Relaxed crystal structures

NaScS2 (R-3m), relaxed in PBE:
{"group": "R-3m", "cell": {"a": 3.771, "c": 19.882}, "sites": [["Na", "3a", 0, 0, 0], ["Sc", "3b", 0, 0, 0.5], ["S", "6c", 0, 0, 0.2385]]}
